Relaxed surfaces of HoNi4As2 (P42/mnm)

Miller indices refer to the conventional cell with roughly a = 7.2 Å, c = 3.8 Å. A slab's termination, or an adsorbate's site, needn't be the most stable one. Unless it was free, the lattice is the bulk crystal's, which may come from another functional.

A (211) slab (12 As, 6 Ho and 24 Ni atoms), relaxed in RPBE:
42
Lattice="8.2377 0 0 -3.5156 9.9469 0 0 0 21.9405" pbc="T T F"
As 4.18 1.864 7.71
As -0.018 1.539 7.912
Ni 1.795 9.739 7.897
Ni 3.153 7.341 8.28
Ni 2.007 2.728 8.397
Ho 4.605 4.614 8.537
Ho -1.16 9.702 8.548
As 0.922 7.658 8.584
Ni -0.317 3.745 8.742
Ni 1.556 5.366 8.658
Ni -0.896 6.22 8.921
As 5.331 7.435 8.984
Ni 6.157 1.806 9.168
Ni 4.042 9.564 9.208
Ni 3.767 2.004 10.154
Ni 1.544 9.594 10.315
As 2.403 4.013 10.374
As 6.481 3.748 10.57
Ni 0.259 5.104 10.885
Ni -0.056 7.656 10.9
Ho 0.603 1.897 10.97
Ni 5.984 6.086 11.04
Ho 2.964 6.871 10.97
Ni -2.568 8.637 11.056
As 2.963 0.046 11.37
Ni 4.385 4.148 11.625
As 3.525 9.729 11.567
Ni 5.677 1.791 11.787
Ni 1.887 4.177 12.733
Ni 3.287 1.989 12.772
As 0.598 6.307 12.957
Ni -1.413 7.521 13.02
Ni 1.524 0.05 13.198
Ni 4.373 8.375 13.282
Ho -1.149 4.039 13.392
As 5.007 6.083 13.356
Ho 1.324 9.127 13.403
Ni 7.437 1.067 13.543
Ni 2.776 6.4 13.66
As 1.225 2.256 14.029
Ni 4.133 4.002 14.044
As 5.264 1.931 14.23

A (211) slab with H added as an adsorbate (12 As, 1 H, 6 Ho and 24 Ni atoms), relaxed in RPBE with the first 23 atoms held:
43
Lattice="8.2377 0 0 -3.5156 9.9469 0 0 0 21.9405" pbc="T T F"
As 4.18 1.864 6.46
Ni 1.795 9.739 6.647
As -0.018 1.539 6.662
Ni 3.153 7.341 7.03
Ni 2.007 2.728 7.147
Ho 4.605 4.614 7.287
As 0.922 7.658 7.334
Ho -1.16 9.702 7.298
Ni 1.556 5.366 7.408
Ni -0.317 3.745 7.492
Ni -0.896 6.22 7.671
As 5.331 7.435 7.734
Ni 6.157 1.806 7.918
Ni 4.042 9.564 7.958
Ni 3.767 2.004 8.904
As 2.403 4.013 9.124
Ni 1.544 9.594 9.065
As 6.481 3.748 9.32
Ni 0.259 5.104 9.635
Ho 0.603 1.897 9.72
Ho 2.964 6.871 9.72
Ni -0.056 7.656 9.65
Ni 5.984 6.086 9.79
Ni -2.603 8.625 9.84
As 2.95 0.044 10.107
As 3.529 9.727 10.325
Ni 4.39 4.146 10.373
Ni 5.679 1.788 10.532
Ni 3.283 1.989 11.51
Ni 1.913 4.229 11.493
As 0.599 6.314 11.705
Ni -1.426 7.51 11.771
Ni 1.522 0.054 11.948
Ho -1.124 4.031 12.143
As 5.004 6.043 12.054
Ni 4.369 8.377 12.111
Ho 1.294 9.151 12.145
Ni 7.445 1.088 12.294
Ni 2.776 6.437 12.487
As 1.238 2.274 12.768
Ni 4.124 3.998 12.8
As 5.263 1.938 12.972
H 3.072 7.964 13.07

A (211) slab with H added as an adsorbate (12 As, 1 H, 6 Ho and 24 Ni atoms), relaxed in RPBE with the first 23 atoms held:
43
Lattice="8.2377 0 0 -3.5156 9.9469 0 0 0 21.9405" pbc="T T F"
As 4.18 1.864 6.46
Ni 1.795 9.739 6.647
As -0.018 1.539 6.662
Ni 3.153 7.341 7.03
Ni 2.007 2.728 7.147
Ho 4.605 4.614 7.287
As 0.922 7.658 7.334
Ho -1.16 9.702 7.298
Ni 1.556 5.366 7.408
Ni -0.317 3.745 7.492
Ni -0.896 6.22 7.671
As 5.331 7.435 7.734
Ni 6.157 1.806 7.918
Ni 4.042 9.564 7.958
Ni 3.767 2.004 8.904
As 2.403 4.013 9.124
Ni 1.544 9.594 9.065
As 6.481 3.748 9.32
Ni 0.259 5.104 9.635
Ho 0.603 1.897 9.72
Ho 2.964 6.871 9.72
Ni -0.056 7.656 9.65
Ni 5.984 6.086 9.79
Ni -2.555 8.637 9.792
As 2.964 0.043 10.123
As 3.538 9.708 10.335
Ni 4.385 4.131 10.374
Ni 5.679 1.78 10.529
Ni 3.282 1.988 11.509
Ni 1.887 4.202 11.472
As 0.585 6.317 11.698
Ni -1.432 7.509 11.833
Ni 1.567 0.081 12.02
As 4.967 6.029 12.047
Ho -1.152 4.047 12.144
Ni 4.408 8.375 12.085
Ho 1.324 9.129 12.158
Ni 7.443 1.099 12.285
Ni 2.763 6.432 12.405
As 1.231 2.298 12.774
Ni 4.105 3.977 12.801
H -2.241 8.602 12.845
As 5.269 1.93 12.974

A (211) slab with H added as an adsorbate (12 As, 1 H, 6 Ho and 24 Ni atoms), relaxed in RPBE with the first 23 atoms held:
43
Lattice="8.2377 0 0 -3.5156 9.9469 0 0 0 21.9405" pbc="T T F"
As 4.18 1.864 6.46
Ni 1.795 9.739 6.647
As -0.018 1.539 6.662
Ni 3.153 7.341 7.03
Ni 2.007 2.728 7.147
Ho 4.605 4.614 7.287
As 0.922 7.658 7.334
Ho -1.16 9.702 7.298
Ni 1.556 5.366 7.408
Ni -0.317 3.745 7.492
Ni -0.896 6.22 7.671
As 5.331 7.435 7.734
Ni 6.157 1.806 7.918
Ni 4.042 9.564 7.958
Ni 3.767 2.004 8.904
As 2.403 4.013 9.124
Ni 1.544 9.594 9.065
As 6.481 3.748 9.32
Ni 0.259 5.104 9.635
Ho 0.603 1.897 9.72
Ho 2.964 6.871 9.72
Ni -0.056 7.656 9.65
Ni 5.984 6.086 9.79
Ni -2.59 8.635 9.832
As 2.971 0.038 10.138
As 3.535 9.738 10.283
Ni 4.388 4.143 10.369
Ni 5.695 1.789 10.554
Ni 3.271 2.003 11.52
Ni 1.88 4.19 11.481
As 0.598 6.327 11.703
Ni -1.406 7.541 11.762
Ni 1.532 0.063 11.951
Ho -1.156 4.055 12.142
As 5.01 6.127 12.08
Ni 4.341 8.419 12.127
Ho 1.379 9.157 12.185
Ni 7.381 0.987 12.396
Ni 2.775 6.377 12.402
As 1.167 2.278 12.723
Ni 4.117 4.064 12.787
As 5.219 1.993 12.976
H 3.573 9.453 13.168

A (211) slab with H added as an adsorbate (12 As, 1 H, 6 Ho and 24 Ni atoms), relaxed in RPBE with the first 23 atoms held:
43
Lattice="8.2377 0 0 -3.5156 9.9469 0 0 0 21.9405" pbc="T T F"
As 4.18 1.864 6.46
Ni 1.795 9.739 6.647
As -0.018 1.539 6.662
Ni 3.153 7.341 7.03
Ni 2.007 2.728 7.147
Ho 4.605 4.614 7.287
As 0.922 7.658 7.334
Ho -1.16 9.702 7.298
Ni 1.556 5.366 7.408
Ni -0.317 3.745 7.492
Ni -0.896 6.22 7.671
As 5.331 7.435 7.734
Ni 6.157 1.806 7.918
Ni 4.042 9.564 7.958
Ni 3.767 2.004 8.904
As 2.403 4.013 9.124
Ni 1.544 9.594 9.065
As 6.481 3.748 9.32
Ni 0.259 5.104 9.635
Ho 0.603 1.897 9.72
Ho 2.964 6.871 9.72
Ni -0.056 7.656 9.65
Ni 5.984 6.086 9.79
Ni -2.562 8.643 9.806
As 2.974 0.058 10.126
As 3.524 9.726 10.31
Ni 4.378 4.151 10.42
Ni 5.689 1.786 10.525
Ni 1.915 4.179 11.501
Ni 3.314 2.012 11.552
As 0.578 6.26 11.724
Ni -1.419 7.5 11.768
Ni 1.549 0.046 11.955
As 4.952 6.103 12.002
Ni 4.382 8.398 12.034
Ho 1.32 9.037 12.14
Ho -1.172 4.018 12.202
Ni 7.453 1.045 12.297
Ni 2.755 6.451 12.41
As 1.231 2.252 12.767
As 5.266 1.782 12.946
Ni 4.416 3.958 12.934
H 5.46 4.285 13.997

A (211) slab with CH3 added as an adsorbate (12 As, 1 C, 3 H, 6 Ho and 24 Ni atoms), relaxed in RPBE with the first 23 atoms held:
46
Lattice="8.2377 0 0 -3.5156 9.9469 0 0 0 21.9405" pbc="T T F"
As 4.18 1.864 6.46
Ni 1.795 9.739 6.647
As -0.018 1.539 6.662
Ni 3.153 7.341 7.03
Ni 2.007 2.728 7.147
Ho 4.605 4.614 7.287
As 0.922 7.658 7.334
Ho -1.16 9.702 7.298
Ni 1.556 5.366 7.408
Ni -0.317 3.745 7.492
Ni -0.896 6.22 7.671
As 5.331 7.435 7.734
Ni 6.157 1.806 7.918
Ni 4.042 9.564 7.958
Ni 3.767 2.004 8.904
As 2.403 4.013 9.124
Ni 1.544 9.594 9.065
As 6.481 3.748 9.32
Ni 0.259 5.104 9.635
Ho 0.603 1.897 9.72
Ho 2.964 6.871 9.72
Ni -0.056 7.656 9.65
Ni 5.984 6.086 9.79
Ni -2.62 8.616 9.864
As 2.948 0.035 10.114
As 3.534 9.724 10.334
Ni 4.393 4.135 10.36
Ni 5.675 1.786 10.522
Ni 3.287 1.987 11.502
Ni 1.923 4.25 11.49
As 0.609 6.32 11.691
Ni -1.419 7.511 11.775
Ni 1.51 0.068 11.945
As 4.996 6.055 12.026
Ho -1.126 4.048 12.137
Ni 4.332 8.388 12.162
Ho 1.333 9.142 12.158
Ni 7.453 1.138 12.267
Ni 2.769 6.451 12.553
As 1.25 2.294 12.77
Ni 4.118 4.014 12.786
As 5.261 1.957 12.959
C 3.136 8.01 13.908
H 4.105 8.385 14.297
H 2.391 8.739 14.309
H 2.958 7.064 14.484

A (211) slab with CH3 added as an adsorbate (12 As, 1 C, 3 H, 6 Ho and 24 Ni atoms), relaxed in RPBE with the first 23 atoms held:
46
Lattice="8.2377 0 0 -3.5156 9.9469 0 0 0 21.9405" pbc="T T F"
As 4.18 1.864 6.46
Ni 1.795 9.739 6.647
As -0.018 1.539 6.662
Ni 3.153 7.341 7.03
Ni 2.007 2.728 7.147
Ho 4.605 4.614 7.287
As 0.922 7.658 7.334
Ho -1.16 9.702 7.298
Ni 1.556 5.366 7.408
Ni -0.317 3.745 7.492
Ni -0.896 6.22 7.671
As 5.331 7.435 7.734
Ni 6.157 1.806 7.918
Ni 4.042 9.564 7.958
Ni 3.767 2.004 8.904
As 2.403 4.013 9.124
Ni 1.544 9.594 9.065
As 6.481 3.748 9.32
Ni 0.259 5.104 9.635
Ho 0.603 1.897 9.72
Ho 2.964 6.871 9.72
Ni -0.056 7.656 9.65
Ni 5.984 6.086 9.79
Ni -2.557 8.649 9.803
As 2.985 0.043 10.134
As 3.513 9.72 10.332
Ni 4.394 4.139 10.373
Ni 5.683 1.79 10.524
Ni 3.293 2.001 11.51
Ni 1.926 4.268 11.492
As 0.61 6.311 11.667
Ni -1.438 7.477 11.767
Ni 1.546 0.065 11.955
Ni 4.426 8.394 12.021
Ho -1.152 4.084 12.135
As 4.894 6.067 12.056
Ni 7.467 1.108 12.268
Ho 1.325 9.111 12.28
Ni 2.686 6.622 12.693
As 1.249 2.3 12.762
Ni 4.101 3.997 12.806
As 5.287 1.965 12.949
C 2.105 7.761 14.29
H 1.017 7.908 14.49
H 2.64 8.698 14.538
H 2.433 7.028 15.042
